Relaxed structures: amorphous Zr51Al25Si12Ta12 oxide

A learned potential made each cell by melting and quenching, and DFT then relaxed it at 0 K.

A cell of the glass, with its volume free (Al10O67Si4Ta4Zr17), relaxed in r2SCAN+rVV10:
102
Lattice="10.8025 0 0 0 10.8025 0 0 0 10.8025" pbc="T T T"
O 5.682 3.379 0.189
O 1.504 9.864 0.234
Si 3.37 5.162 0.27
O 9.76 6.532 0.483
Zr 1.096 7.789 0.506
O 9.657 0.969 0.566
O 2.638 3.735 0.613
O 3.741 1.008 0.706
Zr 5.926 1.358 0.688
Si 8.721 10.205 0.763
O 7.823 8.738 1.072
O 9.782 3.944 1.269
O 4.499 5.39 1.408
O 7.463 5.642 1.538
Al 3.162 2.401 1.638
Al 9.206 2.319 1.713
O 7.429 2.382 1.706
O 2.687 8.035 1.747
Zr 4.336 9.044 1.927
O 5.882 10.609 2.101
Zr 6.079 4.263 2.173
O 0.491 6.731 2.188
O 4.824 2.462 2.402
O 9.179 10.212 2.386
Zr 9.367 5.746 2.565
O 5.745 8.021 2.881
O 2.325 2.227 3.184
Zr 7.486 9.175 3.181
O 9.907 1.827 3.256
O 3.581 10.215 3.449
Si 1.245 6.768 3.625
O 8.648 4.291 3.726
O 2.548 5.9 3.659
O 8.356 7.222 3.682
O 5.577 5.357 3.813
Zr 5.446 0.966 3.864
O 7.325 0.289 4.024
Al 9.907 0.203 4.078
O 1.187 8.29 4.186
O 10.722 6.075 4.385
Al 2.174 9.758 4.425
O 6.362 2.674 4.511
Al 3.973 5.587 4.538
O 0.826 0.087 4.778
O 9.165 9.462 4.775
Ta 2.301 2.726 4.971
Zr 9.567 3.031 4.978
Zr 6.51 6.907 4.962
O 3.618 3.976 5.145
O 0.658 3.512 5.25
O 6.662 8.905 5.165
O 4.442 7.02 5.496
Zr 9.908 7.614 5.468
O 9.217 1.084 5.595
O 5.338 0.296 5.755
Zr 7.585 10.588 6.027
O 2.839 1.318 6.122
O 2.735 9.473 6.093
O 6.591 5.343 6.277
O 8.169 7.206 6.316
Zr 6.581 3.287 6.368
O 8.637 3.764 6.647
O 1.945 6.868 6.606
Al 3.351 7.885 6.61
O 10.696 8.96 6.87
Zr 1.249 10.776 7.04
O 4.84 2.804 7.221
O 10.216 6.104 7.244
O 7.014 1.294 7.351
Zr 4.461 0.823 7.518
O 0.783 1.926 7.614
Zr 8.246 5.561 7.661
O 2.178 4.311 7.822
O 8.336 10.048 8.012
Zr 1.217 6.026 8.168
O 3.921 7.958 8.245
O 6.625 4.135 8.385
O 5.675 9.895 8.396
O 2.824 10.718 8.475
Ta 9.842 8.872 8.592
O 0.088 10.57 8.737
Al 7.049 0.235 8.853
Ta 1.543 2.917 8.967
O 8.491 7.577 8.958
O 3.393 2.366 9.062
Ta 5.084 3.467 9.169
O 0.55 7.756 9.257
Si 4.91 8.69 9.266
O 5.674 1.401 9.41
O 0.257 4.311 9.515
O 4.156 5.032 9.619
O 8.355 5.185 9.69
O 5.909 7.637 9.994
Al 2.828 0.057 10.308
O 1.397 1.47 10.351
Al 0.202 0.184 10.48
O 4.175 9.487 10.53
O 7.475 0.091 10.616
Al 9.814 4.87 10.586
O 2.194 6.221 10.596
O 9.836 9.451 10.596
Zr 7.644 6.979 10.753
